Relaxed crystal structures

Ag16Sn7TcSe16S8 (Pm), relaxed in r2SCAN+rVV10:
{"group": "Pm", "cell": {"a": 9.966, "b": 12.378, "c": 10.016, "beta": 94.1}, "sites": [["Ag", "2c", 0, 0.148, 0], ["Ag", "2c", 0.0901, 0.1488, 0.413], ["Ag", "2c", 0.249, 0.3602, 0.7494], ["Ag", "2c", 0.3421, 0.3545, 0.1609], ["Ag", "2c", 0.5024, 0.1522, 0.4977], ["Ag", "2c", 0.5904, 0.1486, 0.9062], ["Ag", "2c", 0.7489, 0.3532, 0.2538], ["Ag", "2c", 0.8382, 0.3672, 0.6619], ["Sn", "1a", 0.2453, 0, 0.7346], ["Sn", "1a", 0.325, 0, 0.1541], ["Sn", "1a", 0.7433, 0, 0.2357], ["Sn", "1a", 0.8241, 0, 0.6523], ["Sn", "1b", 0.0835, 0.5, 0.4111], ["Sn", "1b", 0.575, 0.5, 0.8963], ["Sn", "1b", 0.9918, 0.5, 0.9885], ["Tc", "1b", 0.4935, 0.5, 0.4833], ["Se", "2c", 0.0195, 0.3314, 0.8563], ["Se", "2c", 0.1986, 0.1712, 0.1835], ["Se", "2c", 0.2732, 0.1721, 0.6104], ["Se", "2c", 0.4467, 0.3302, 0.9331], ["Se", "2c", 0.5191, 0.3406, 0.3641], ["Se", "2c", 0.7017, 0.1735, 0.6798], ["Se", "2c", 0.7697, 0.1711, 0.1091], ["Se", "2c", 0.9475, 0.3315, 0.435], ["S", "1a", 0.0199, 0, 0.8271], ["S", "1a", 0.4184, 0, 0.9306], ["S", "1a", 0.5191, 0, 0.3303], ["S", "1a", 0.9183, 0, 0.4291], ["S", "1b", 0.1653, 0.5, 0.1809], ["S", "1b", 0.2917, 0.5, 0.5731], ["S", "1b", 0.6479, 0.5, 0.662], ["S", "1b", 0.7666, 0.5, 0.0781]]}

Ag16Sn7WSe16S8 (Pm), relaxed in r2SCAN+rVV10:
{"group": "Pm", "cell": {"a": 9.843, "b": 12.363, "c": 10.199, "beta": 93.49}, "sites": [["Ag", "2c", 0, 0.1373, 0], ["Ag", "2c", 0.1069, 0.1454, 0.4155], ["Ag", "2c", 0.2676, 0.349, 0.7512], ["Ag", "2c", 0.3388, 0.3374, 0.1517], ["Ag", "2c", 0.5282, 0.1587, 0.5047], ["Ag", "2c", 0.6108, 0.1545, 0.9221], ["Ag", "2c", 0.7641, 0.3504, 0.2786], ["Ag", "2c", 0.8701, 0.3696, 0.6592], ["Sn", "1a", 0.2852, 0, 0.7652], ["Sn", "1a", 0.3649, 0, 0.1782], ["Sn", "1a", 0.7827, 0, 0.2638], ["Sn", "1a", 0.8614, 0, 0.677], ["Sn", "1b", 0.0258, 0.5, 0.0081], ["Sn", "1b", 0.1224, 0.5, 0.4074], ["Sn", "1b", 0.486, 0.5, 0.5279], ["W", "1b", 0.6134, 0.5, 0.9488], ["Se", "2c", 0.0972, 0.3348, 0.5472], ["Se", "2c", 0.1453, 0.3254, 0.9703], ["Se", "2c", 0.3424, 0.1686, 0.3087], ["Se", "2c", 0.4174, 0.1696, 0.734], ["Se", "2c", 0.5917, 0.3401, 0.0682], ["Se", "2c", 0.6548, 0.3434, 0.4986], ["Se", "2c", 0.836, 0.1748, 0.7956], ["Se", "2c", 0.9106, 0.1713, 0.2328], ["S", "1a", 0.0919, 0, 0.5891], ["S", "1a", 0.1907, 0, 0.9868], ["S", "1a", 0.5928, 0, 0.0846], ["S", "1a", 0.689, 0, 0.4838], ["S", "1b", 0.3359, 0.5, 0.3003], ["S", "1b", 0.4457, 0.5, 0.7975], ["S", "1b", 0.8148, 0.5, 0.8466], ["S", "1b", 0.9349, 0.5, 0.2306]]}

Ag16Sn7MoSe16S8 (Pm), relaxed in r2SCAN+rVV10:
{"group": "Pm", "cell": {"a": 9.988, "b": 12.426, "c": 10.004, "beta": 93.83}, "sites": [["Ag", "2c", 0, 0.1463, 0], ["Ag", "2c", 0.0896, 0.1483, 0.4146], ["Ag", "2c", 0.252, 0.3576, 0.7502], ["Ag", "2c", 0.3392, 0.3515, 0.162], ["Ag", "2c", 0.5027, 0.1539, 0.4947], ["Ag", "2c", 0.5896, 0.1469, 0.9069], ["Ag", "2c", 0.7484, 0.3504, 0.2534], ["Ag", "2c", 0.8395, 0.3613, 0.6658], ["Sn", "1a", 0.2446, 0, 0.7338], ["Sn", "1a", 0.3248, 0, 0.1547], ["Sn", "1a", 0.7427, 0, 0.2354], ["Sn", "1a", 0.8233, 0, 0.6522], ["Sn", "1b", 0.0751, 0.5, 0.4071], ["Sn", "1b", 0.5753, 0.5, 0.9047], ["Sn", "1b", 0.9929, 0.5, 0.9885], ["Mo", "1b", 0.4911, 0.5, 0.4944], ["Se", "2c", 0.0223, 0.3308, 0.8593], ["Se", "2c", 0.1969, 0.1698, 0.1836], ["Se", "2c", 0.2737, 0.1714, 0.6097], ["Se", "2c", 0.4477, 0.3298, 0.9338], ["Se", "2c", 0.5182, 0.3423, 0.364], ["Se", "2c", 0.6997, 0.1722, 0.6791], ["Se", "2c", 0.7693, 0.1702, 0.1079], ["Se", "2c", 0.946, 0.3304, 0.4356], ["S", "1a", 0.0189, 0, 0.8259], ["S", "1a", 0.417, 0, 0.93], ["S", "1a", 0.5185, 0, 0.3301], ["S", "1a", 0.9177, 0, 0.4285], ["S", "1b", 0.1661, 0.5, 0.1814], ["S", "1b", 0.2764, 0.5, 0.5737], ["S", "1b", 0.6564, 0.5, 0.6744], ["S", "1b", 0.7681, 0.5, 0.081]]}

Ag2SnSe2S (Cmc21), relaxed in r2SCANh:
{"group": "Cmc2_1", "cell": {"a": 12.677, "b": 7.357, "c": 6.833}, "sites": [["Ag", "8b", 0.1505, 0.1615, 0], ["Sn", "4a", 0, 0.3338, 0.4825], ["Se", "8b", 0.1664, 0.1802, 0.3841], ["S", "4a", 0, 0.3517, 0.8506]]}

Ag16RhSn7Se16S8 (Pm), relaxed in r2SCAN+rVV10:
{"group": "Pm", "cell": {"a": 9.891, "b": 12.374, "c": 9.93, "beta": 92.85}, "sites": [["Ag", "2c", 0, 0.1313, 0], ["Ag", "2c", 0.1046, 0.3516, 0.3325], ["Ag", "2c", 0.2018, 0.3542, 0.7348], ["Ag", "2c", 0.3026, 0.1466, 0.0774], ["Ag", "2c", 0.4638, 0.147, 0.4768], ["Ag", "2c", 0.6158, 0.3415, 0.8396], ["Ag", "2c", 0.696, 0.3424, 0.2313], ["Ag", "2c", 0.8761, 0.1309, 0.5707], ["Rh", "1a", 0.0751, 0, 0.3842], ["Sn", "1a", 0.2049, 0, 0.7181], ["Sn", "1a", 0.6096, 0, 0.8084], ["Sn", "1a", 0.6651, 0, 0.2087], ["Sn", "1b", 0.3516, 0.5, 0.0668], ["Sn", "1b", 0.4374, 0.5, 0.4832], ["Sn", "1b", 0.8446, 0.5, 0.5672], ["Sn", "1b", 0.9325, 0.5, 0.982], ["Se", "2c", 0.0629, 0.166, 0.7544], ["Se", "2c", 0.1071, 0.1479, 0.2371], ["Se", "2c", 0.3107, 0.3275, 0.5039], ["Se", "2c", 0.374, 0.3271, 0.9391], ["Se", "2c", 0.5327, 0.1704, 0.2299], ["Se", "2c", 0.639, 0.1699, 0.677], ["Se", "2c", 0.8254, 0.3194, 0.0086], ["Se", "2c", 0.8685, 0.3283, 0.4389], ["S", "1a", 0.2902, 0, 0.4932], ["S", "1a", 0.3819, 0, 0.907], ["S", "1a", 0.7856, 0, 0.9962], ["S", "1a", 0.849, 0, 0.3853], ["S", "1b", 0.026, 0.5, 0.7537], ["S", "1b", 0.1245, 0.5, 0.1612], ["S", "1b", 0.5325, 0.5, 0.2545], ["S", "1b", 0.6209, 0.5, 0.6699]]}

Ag16PdSn7Se16S8 (P1), relaxed in r2SCAN+rVV10:
{"group": "P1", "cell": {"a": 9.954, "b": 12.446, "c": 9.836, "alpha": 90.19, "beta": 92.67, "gamma": 90.46}, "sites": [["Ag", "1a", 0.8289, 0.6465, 0.1691], ["Ag", "1a", 0.1582, 0.8582, 0.3142], ["Ag", "1a", 0.019, 0.857, 0.8905], ["Ag", "1a", 0.9299, 0.6522, 0.5775], ["Ag", "1a", 0.5537, 0.1544, 0.4276], ["Ag", "1a", 0.9018, 0.332, 0.5908], ["Ag", "1a", 0.8274, 0.3453, 0.1641], ["Ag", "1a", 0.7198, 0.1779, 0.7786], ["Ag", "1a", 0.3302, 0.6581, 0.6725], ["Ag", "1a", 0.7113, 0.8573, 0.844], ["Ag", "1a", 0.5848, 0.856, 0.4282], ["Ag", "1a", 0.4063, 0.654, 0.0668], ["Ag", "1a", 0.0858, 0.1378, 0.9225], ["Ag", "1a", 0.4165, 0.3353, 0.0715], ["Ag", "1a", 0.3225, 0.3503, 0.651], ["Ag", "1a", 0.1462, 0.1171, 0.3459], ["Pd", "1a", 0.9516, 0.001, 0.5155], ["Sn", "1a", 0.8218, 0.0053, 0.18], ["Sn", "1a", 0.674, 0.5005, 0.8369], ["Sn", "1a", 0.5891, 0.5002, 0.4191], ["Sn", "1a", 0.4237, -0.0046, 0.0966], ["Sn", "1a", 0.3602, -0.008, 0.6943], ["Sn", "1a", 0.1775, 0.4939, 0.3375], ["Sn", "1a", 0.0902, 0.4992, 0.9211], ["Se", "1a", 0.6498, 0.6703, 0.9694], ["Se", "1a", 0.9578, 0.8372, 0.1428], ["Se", "1a", 0.8916, 0.8514, 0.6623], ["Se", "1a", 0.7215, 0.6699, 0.4031], ["Se", "1a", 0.3756, 0.1636, 0.2268], ["Se", "1a", 0.7131, 0.3282, 0.3972], ["Se", "1a", 0.6519, 0.3252, 0.9595], ["Se", "1a", 0.4723, 0.1708, 0.6752], ["Se", "1a", 0.1598, 0.6682, 0.461], ["Se", "1a", 0.4954, 0.8266, 0.6702], ["Se", "1a", 0.4029, 0.8266, 0.2306], ["Se", "1a", 0.1997, 0.6783, 0.8973], ["Se", "1a", 0.9468, 0.142, 0.6929], ["Se", "1a", 0.214, 0.3277, 0.89], ["Se", "1a", 0.1371, 0.3239, 0.4626], ["Se", "1a", 0.9722, 0.1664, 0.152], ["S", "1a", 0.7356, 0.0149, 0.4071], ["S", "1a", 0.1773, -0.0243, 0.5191], ["S", "1a", 0.493, 0.5005, 0.6487], ["S", "1a", 0.9, 0.4982, 0.7402], ["S", "1a", 0.2452, -0.021, 0.9112], ["S", "1a", 0.6452, 0.0164, -0.008], ["S", "1a", -0.004, 0.4977, 0.1495], ["S", "1a", 0.403, 0.4957, 0.2355]]}

Ag16PtSn7Se16S8 (Pm), relaxed in r2SCAN+rVV10:
{"group": "Pm", "cell": {"a": 9.852, "b": 12.457, "c": 9.919, "beta": 92.35}, "sites": [["Ag", "2c", 0, 0.1296, 0], ["Ag", "2c", 0.0958, 0.1486, 0.4249], ["Ag", "2c", 0.2361, 0.3576, 0.7803], ["Ag", "2c", 0.3393, 0.3421, 0.1885], ["Ag", "2c", 0.4925, 0.1501, 0.583], ["Ag", "2c", 0.5627, 0.1342, 0.8919], ["Ag", "2c", 0.7366, 0.3382, 0.269], ["Ag", "2c", 0.8355, 0.3521, 0.6848], ["Pt", "1a", 0.1772, 0, 0.8146], ["Sn", "1a", 0.3682, 0, 0.2212], ["Sn", "1a", 0.7663, 0, 0.2751], ["Sn", "1a", 0.8484, 0, 0.6787], ["Sn", "1b", 0.0041, 0.5, 0.0401], ["Sn", "1b", 0.0885, 0.5, 0.4453], ["Sn", "1b", 0.5067, 0.5, 0.5314], ["Sn", "1b", 0.5916, 0.5, 0.9524], ["Se", "2c", 0.0686, 0.3289, 0.5732], ["Se", "2c", 0.1318, 0.3286, 0.0163], ["Se", "2c", 0.3279, 0.1527, 0.7774], ["Se", "2c", 0.3439, 0.1702, 0.3482], ["Se", "2c", 0.566, 0.3214, 0.0606], ["Se", "2c", 0.6332, 0.3268, 0.5101], ["Se", "2c", 0.8116, 0.1651, 0.8206], ["Se", "2c", 0.8999, 0.1683, 0.2424], ["S", "1a", 0.0768, 0, 0.5952], ["S", "1a", 0.1856, 0, 0.042], ["S", "1a", 0.58, 0, 0.0974], ["S", "1a", 0.6615, 0, 0.5014], ["S", "1b", 0.3193, 0.5, 0.3503], ["S", "1b", 0.4138, 0.5, 0.7599], ["S", "1b", 0.8206, 0.5, 0.8564], ["S", "1b", 0.9007, 0.5, 0.2643]]}

Ag16AuSn7Se16S8 (Pm), relaxed in r2SCAN+rVV10:
{"group": "Pm", "cell": {"a": 9.951, "b": 12.186, "c": 10.069, "beta": 93.68}, "sites": [["Ag", "2c", 0, 0.1277, 0], ["Ag", "2c", 0.1048, 0.3415, 0.3091], ["Ag", "2c", 0.187, 0.3746, 0.7007], ["Ag", "2c", 0.3101, 0.1674, 0.062], ["Ag", "2c", 0.4981, 0.1659, 0.4721], ["Ag", "2c", 0.613, 0.3455, 0.8187], ["Ag", "2c", 0.6857, 0.3191, 0.2461], ["Ag", "2c", 0.8579, 0.1292, 0.6077], ["Au", "1a", 0.6192, 0, 0.2194], ["Sn", "1a", 0.1389, 0, 0.3189], ["Sn", "1a", 0.2257, 0, 0.7277], ["Sn", "1a", 0.6144, 0, 0.8387], ["Sn", "1b", 0.3753, 0.5, 0.0767], ["Sn", "1b", 0.4566, 0.5, 0.4842], ["Sn", "1b", 0.8644, 0.5, 0.5671], ["Sn", "1b", 0.9509, 0.5, 0.9961], ["Se", "2c", 0.1761, 0.1799, 0.8371], ["Se", "2c", 0.2755, 0.1731, 0.3124], ["Se", "2c", 0.4295, 0.3316, 0.622], ["Se", "2c", 0.5018, 0.3259, 0.0482], ["Se", "2c", 0.7234, 0.1371, 0.375], ["Se", "2c", 0.764, 0.1651, 0.8343], ["Se", "2c", 0.919, 0.3235, 0.1171], ["Se", "2c", 0.985, 0.3234, 0.535], ["S", "1a", 0.0506, 0, 0.5447], ["S", "1a", 0.4504, 0, 0.6381], ["S", "1a", 0.4753, 0, 0.0316], ["S", "1a", 0.94, 0, 0.1723], ["S", "1b", 0.1785, 0.5, 0.9038], ["S", "1b", 0.2757, 0.5, 0.2979], ["S", "1b", 0.6764, 0.5, 0.3836], ["S", "1b", 0.7818, 0.5, 0.7956]]}

Ag16Sn7OsSe16S8 (Pm), relaxed in r2SCAN+rVV10:
{"group": "Pm", "cell": {"a": 9.962, "b": 12.444, "c": 9.972, "beta": 93.8}, "sites": [["Ag", "2c", 0, 0.1492, 0], ["Ag", "2c", 0.0915, 0.1489, 0.4193], ["Ag", "2c", 0.2518, 0.365, 0.7528], ["Ag", "2c", 0.3391, 0.3507, 0.159], ["Ag", "2c", 0.4994, 0.1499, 0.5104], ["Ag", "2c", 0.5854, 0.1557, 0.9221], ["Ag", "2c", 0.7521, 0.3474, 0.2528], ["Ag", "2c", 0.8375, 0.3571, 0.6652], ["Sn", "1a", 0.2654, 0, 0.7639], ["Sn", "1a", 0.3459, 0, 0.1805], ["Sn", "1a", 0.7638, 0, 0.2622], ["Sn", "1a", 0.8426, 0, 0.6819], ["Sn", "1b", 0.002, 0.5, 0.0046], ["Sn", "1b", 0.0963, 0.5, 0.4251], ["Sn", "1b", 0.5125, 0.5, 0.5155], ["Os", "1b", 0.5952, 0.5, 0.9253], ["Se", "2c", 0.0689, 0.3325, 0.5591], ["Se", "2c", 0.1384, 0.3325, 0.9802], ["Se", "2c", 0.3208, 0.1711, 0.3064], ["Se", "2c", 0.3875, 0.1733, 0.738], ["Se", "2c", 0.5715, 0.3451, 0.0517], ["Se", "2c", 0.641, 0.3306, 0.4803], ["Se", "2c", 0.8145, 0.1718, 0.8058], ["Se", "2c", 0.8945, 0.1683, 0.2333], ["S", "1a", 0.0693, 0, 0.5896], ["S", "1a", 0.1701, 0, 0.9878], ["S", "1a", 0.5708, 0, 0.0846], ["S", "1a", 0.6688, 0, 0.4861], ["S", "1b", 0.3216, 0.5, 0.3333], ["S", "1b", 0.4386, 0.5, 0.7517], ["S", "1b", 0.796, 0.5, 0.8377], ["S", "1b", 0.9195, 0.5, 0.2356]]}
